Relaxed surfaces of Y2HfN3 (Immm)

Miller indices refer to the conventional cell with roughly a = 3.3 Å, b = 4.8 Å, c = 10.2 Å. A slab's termination, or an adsorbate's site, needn't be the most stable one. Unless it was free, the lattice is the bulk crystal's, which may come from another functional.

A (010) slab (3 Hf, 9 N and 6 Y atoms), relaxed in RPBE:
18
Lattice="3.3715 0 0 0 10.2251 0 0 0 20.1047" pbc="T T F"
N 1.686 1.539 7.653
Y 0 3.39 7.679
Y 0 6.836 7.679
N 1.686 8.686 7.653
N 1.686 5.113 7.751
Hf 0 0 7.874
N 0 0 10.052
Y 1.686 1.766 10.052
N 0 3.537 10.052
Hf 1.686 5.113 10.052
N 0 6.688 10.052
Y 1.686 8.459 10.052
Hf 0 0 12.231
Y 0 3.39 12.426
N 1.686 5.113 12.354
Y 0 6.836 12.426
N 1.686 1.539 12.452
N 1.686 8.686 12.452

A (010) slab with N added as an adsorbate (6 Hf, 19 N and 12 Y atoms), relaxed in RPBE with the first 24 atoms held:
37
Lattice="6.7429 0 0 0 10.2251 0 0 0 20.1047" pbc="T T F"
N 1.686 1.539 6.403
N 5.057 1.539 6.403
Y 0 3.39 6.429
Y 3.371 3.39 6.429
Y 0 6.836 6.429
Y 3.371 6.836 6.429
N 1.686 8.686 6.403
N 5.057 8.686 6.403
N 1.686 5.113 6.501
N 5.057 5.113 6.501
Hf 0 0 6.624
Hf 3.371 0 6.624
N 0 0 8.802
N 3.371 0 8.802
Y 1.686 1.766 8.802
Y 5.057 1.766 8.802
N 0 3.537 8.802
N 3.371 3.537 8.802
Hf 1.686 5.113 8.802
Hf 5.057 5.113 8.802
N 0 6.688 8.802
N 3.371 6.688 8.802
Y 1.686 8.459 8.802
Y 5.057 8.459 8.802
N 1.686 5.112 10.846
Hf 0.005 0 10.979
Hf 3.367 0 10.979
N 5.057 5.112 11.055
N 1.686 1.538 11.188
N 5.057 1.562 11.207
N 1.686 8.686 11.188
N 5.057 8.663 11.207
Y 0.015 3.401 11.264
Y 3.356 3.401 11.264
Y 0.016 6.824 11.264
Y 3.356 6.824 11.264
N 1.686 5.112 12.256

A (010) slab with N added as an adsorbate (6 Hf, 19 N and 12 Y atoms), relaxed in RPBE with the first 24 atoms held:
37
Lattice="6.7429 0 0 0 10.2251 0 0 0 20.1047" pbc="T T F"
N 1.686 1.539 6.403
N 5.057 1.539 6.403
Y 0 3.39 6.429
Y 3.371 3.39 6.429
Y 0 6.836 6.429
Y 3.371 6.836 6.429
N 1.686 8.686 6.403
N 5.057 8.686 6.403
N 1.686 5.113 6.501
N 5.057 5.113 6.501
Hf 0 0 6.624
Hf 3.371 0 6.624
N 0 0 8.802
N 3.371 0 8.802
Y 1.686 1.766 8.802
Y 5.057 1.766 8.802
N 0 3.537 8.802
N 3.371 3.537 8.802
Hf 1.686 5.113 8.802
Hf 5.057 5.113 8.802
N 0 6.688 8.802
N 3.371 6.688 8.802
Y 1.686 8.459 8.802
Y 5.057 8.459 8.802
N 1.685 1.616 10.945
N 1.686 5.098 11.116
N 5.057 5.09 11.114
Hf 0.003 10.217 11.079
Hf 3.368 10.216 11.078
N 5.057 1.535 11.174
Y 3.38 3.413 11.218
Y 6.735 3.413 11.218
Y 0.008 6.838 11.171
Y 3.364 6.838 11.171
N 1.686 8.628 11.166
N 5.057 8.716 11.221
N 1.683 1.152 12.275
